Relaxed structures: BaLaTi2O6

In BaLaTi2O6, one Ba atom in 4 was replaced by Sr, Y or Hf. All runs used one cell of 40 atoms, in which the atoms and the lattice relaxed.

BaLaTi2O6 (P4/mmm), relaxed in HSE06:
{"group": "P4/mmm", "cell": {"a": 3.957, "c": 7.861}, "sites": [["Ba", "1a", 0, 0, 0], ["La", "1b", 0, 0, 0.5], ["O", "1c", 0.5, 0.5, 0], ["O", "1d", 0.5, 0.5, 0.5], ["O", "4i", 0, 0.5, 0.2675], ["Ti", "2h", 0.5, 0.5, 0.2533]]}

BaLaTi2O6 (P4/mmm), relaxed in HSEsol:
{"group": "P4/mmm", "cell": {"a": 3.925, "c": 7.801}, "sites": [["Ba", "1a", 0, 0, 0], ["La", "1b", 0, 0, 0.5], ["O", "1c", 0.5, 0.5, 0], ["O", "1d", 0.5, 0.5, 0.5], ["O", "4i", 0, 0.5, 0.2672], ["Ti", "2h", 0.5, 0.5, 0.2529]]}

Sr substituting for Ba in BaLaTi2O6 (P4/mmm), 1 in 4, relaxed in r2SCAN:
{"group": "I4/mmm", "cell": {"a": 7.92, "c": 15.77}, "sites": [["Ba", "2b", 0, 0, 0.5], ["Ba", "4c", 0, 0.5, 0], ["La", "4d", 0, 0.5, 0.25], ["La", "4e", 0, 0, 0.2498], ["O", "8f", 0.25, 0.25, 0.25], ["O", "8h", 0.245, 0.245, 0], ["O", "16n", 0, 0.2475, 0.133], ["O", "16n", 0, 0.251, 0.3675], ["Sr", "2a", 0, 0, 0], ["Ti", "16m", 0.2488, 0.2488, 0.126]]}

Sr substituting for Ba in BaLaTi2O6 (P4/mmm), 1 in 4, relaxed in PBEsol:
{"group": "I4/mmm", "cell": {"a": 7.869, "c": 15.675}, "sites": [["Ba", "2b", 0, 0, 0.5], ["Ba", "4c", 0, 0.5, 0], ["La", "4d", 0, 0.5, 0.25], ["La", "4e", 0, 0, 0.2497], ["O", "8f", 0.25, 0.25, 0.25], ["O", "8h", 0.2451, 0.2451, 0], ["O", "16n", 0, 0.2477, 0.133], ["O", "16n", 0, 0.2509, 0.3675], ["Sr", "2a", 0, 0, 0], ["Ti", "16m", 0.2489, 0.2489, 0.1261]]}

Sr substituting for Ba in BaLaTi2O6 (P4/mmm), 1 in 4, relaxed in HSE06:
{"group": "I4/mmm", "cell": {"a": 7.892, "c": 15.697}, "sites": [["Ba", "2b", 0, 0, 0.5], ["Ba", "4c", 0, 0.5, 0], ["La", "4d", 0, 0.5, 0.25], ["La", "4e", 0, 0, 0.2496], ["O", "8f", 0.25, 0.25, 0.25], ["O", "8h", 0.2451, 0.2451, 0], ["O", "16n", 0, 0.2476, 0.1332], ["O", "16n", 0, 0.2509, 0.3672], ["Sr", "2a", 0, 0, 0], ["Ti", "16m", 0.2488, 0.2488, 0.1261]]}

Sr substituting for Ba in BaLaTi2O6 (P4/mmm), 1 in 4, relaxed in HSEsol:
{"group": "I4/mmm", "cell": {"a": 7.828, "c": 15.579}, "sites": [["Ba", "2b", 0, 0, 0.5], ["Ba", "4c", 0, 0.5, 0], ["La", "4d", 0, 0.5, 0.25], ["La", "4e", 0, 0, 0.2496], ["O", "8f", 0.25, 0.25, 0.25], ["O", "8h", 0.2451, 0.2451, 0], ["O", "16n", 0, 0.2477, 0.1331], ["O", "16n", 0, 0.2508, 0.3674], ["Sr", "2a", 0, 0, 0], ["Ti", "16m", 0.2489, 0.2489, 0.126]]}

Y substituting for Ba in BaLaTi2O6 (P4/mmm), 1 in 4, relaxed in r2SCAN:
{"group": "I4/mmm", "cell": {"a": 7.892, "c": 15.811}, "sites": [["Ba", "2b", 0, 0, 0.5], ["Ba", "4c", 0, 0.5, 0], ["La", "4d", 0, 0.5, 0.25], ["La", "4e", 0, 0, 0.2504], ["O", "8f", 0.25, 0.25, 0.25], ["O", "8h", 0.2254, 0.2254, 0], ["O", "16n", 0, 0.2436, 0.1343], ["O", "16n", 0, 0.2521, 0.3714], ["Ti", "16m", 0.2472, 0.2472, 0.1264], ["Y", "2a", 0, 0, 0]]}

Y substituting for Ba in BaLaTi2O6 (P4/mmm), 1 in 4, relaxed in PBEsol:
{"group": "I4/mmm", "cell": {"a": 7.841, "c": 15.708}, "sites": [["Ba", "2b", 0, 0, 0.5], ["Ba", "4c", 0, 0.5, 0], ["La", "4d", 0, 0.5, 0.25], ["La", "4e", 0, 0, 0.25], ["O", "8f", 0.25, 0.25, 0.25], ["O", "8h", 0.225, 0.225, 0], ["O", "16n", 0, 0.244, 0.1346], ["O", "16n", 0, 0.252, 0.3717], ["Ti", "16m", 0.2475, 0.2475, 0.1264], ["Y", "2a", 0, 0, 0]]}

Y substituting for Ba in BaLaTi2O6 (P4/mmm), 1 in 4, relaxed in HSE06:
{"group": "I4/mmm", "cell": {"a": 7.861, "c": 15.745}, "sites": [["Ba", "2b", 0, 0, 0.5], ["Ba", "4c", 0, 0.5, 0], ["La", "4d", 0, 0.5, 0.25], ["La", "4e", 0, 0, 0.2502], ["O", "8f", 0.25, 0.25, 0.25], ["O", "8h", 0.2261, 0.2261, 0], ["O", "16n", 0, 0.2436, 0.1344], ["O", "16n", 0, 0.2522, 0.371], ["Ti", "16m", 0.2472, 0.2472, 0.1264], ["Y", "2a", 0, 0, 0]]}

Y substituting for Ba in BaLaTi2O6 (P4/mmm), 1 in 4, relaxed in HSEsol:
{"group": "I4/mmm", "cell": {"a": 7.799, "c": 15.617}, "sites": [["Ba", "2b", 0, 0, 0.5], ["Ba", "4c", 0, 0.5, 0], ["La", "4d", 0, 0.5, 0.25], ["La", "4e", 0, 0, 0.2502], ["O", "8f", 0.25, 0.25, 0.25], ["O", "8h", 0.2268, 0.2268, 0], ["O", "16n", 0, 0.2437, 0.1341], ["O", "16n", 0, 0.2521, 0.3711], ["Ti", "16m", 0.2474, 0.2474, 0.1262], ["Y", "2a", 0, 0, 0]]}

Hf substituting for Ba in BaLaTi2O6 (P4/mmm), 1 in 4, relaxed in r2SCAN:
{"group": "I4/mmm", "cell": {"a": 7.865, "c": 15.943}, "sites": [["Ba", "2b", 0, 0, 0.5], ["Ba", "4c", 0, 0.5, 0], ["Hf", "2a", 0, 0, 0], ["La", "4d", 0, 0.5, 0.25], ["La", "4e", 0, 0, 0.25], ["O", "8f", 0.25, 0.25, 0.25], ["O", "8h", 0.1955, 0.1955, 0], ["O", "16n", 0, 0.2475, 0.1404], ["O", "16n", 0, 0.2523, 0.3765], ["Ti", "16m", 0.2458, 0.2458, 0.128]]}

Hf substituting for Ba in BaLaTi2O6 (P4/mmm), 1 in 4, relaxed in PBEsol:
{"group": "I4/mmm", "cell": {"a": 7.819, "c": 15.806}, "sites": [["Ba", "2b", 0, 0, 0.5], ["Ba", "4c", 0, 0.5, 0], ["Hf", "2a", 0, 0, 0], ["La", "4d", 0, 0.5, 0.25], ["La", "4e", 0, 0, 0.2494], ["O", "8f", 0.25, 0.25, 0.25], ["O", "8h", 0.1964, 0.1964, 0], ["O", "16n", 0, 0.2476, 0.1404], ["O", "16n", 0, 0.2523, 0.3769], ["Ti", "16m", 0.2462, 0.2462, 0.1277]]}

Hf substituting for Ba in BaLaTi2O6 (P4/mmm), 1 in 4, relaxed in HSE06:
{"group": "I4/mmm", "cell": {"a": 7.833, "c": 15.902}, "sites": [["Ba", "2b", 0, 0, 0.5], ["Ba", "4c", 0, 0.5, 0], ["Hf", "2a", 0, 0, 0], ["La", "4d", 0, 0.5, 0.25], ["La", "4e", 0, 0, 0.2478], ["O", "8f", 0.25, 0.25, 0.25], ["O", "8h", 0.1961, 0.1961, 0], ["O", "16n", 0, 0.2486, 0.1405], ["O", "16n", 0, 0.2523, 0.376], ["Ti", "16m", 0.2462, 0.2462, 0.1282]]}

Hf substituting for Ba in BaLaTi2O6 (P4/mmm), 1 in 4, relaxed in HSEsol:
{"group": "I4/mmm", "cell": {"a": 7.775, "c": 15.733}, "sites": [["Ba", "2b", 0, 0, 0.5], ["Ba", "4c", 0, 0.5, 0], ["Hf", "2a", 0, 0, 0], ["La", "4d", 0, 0.5, 0.25], ["La", "4e", 0, 0, 0.2486], ["O", "8f", 0.25, 0.25, 0.25], ["O", "8h", 0.1973, 0.1973, 0], ["O", "16n", 0, 0.2479, 0.1398], ["O", "16n", 0, 0.2523, 0.3759], ["Ti", "16m", 0.2462, 0.2462, 0.1276]]}
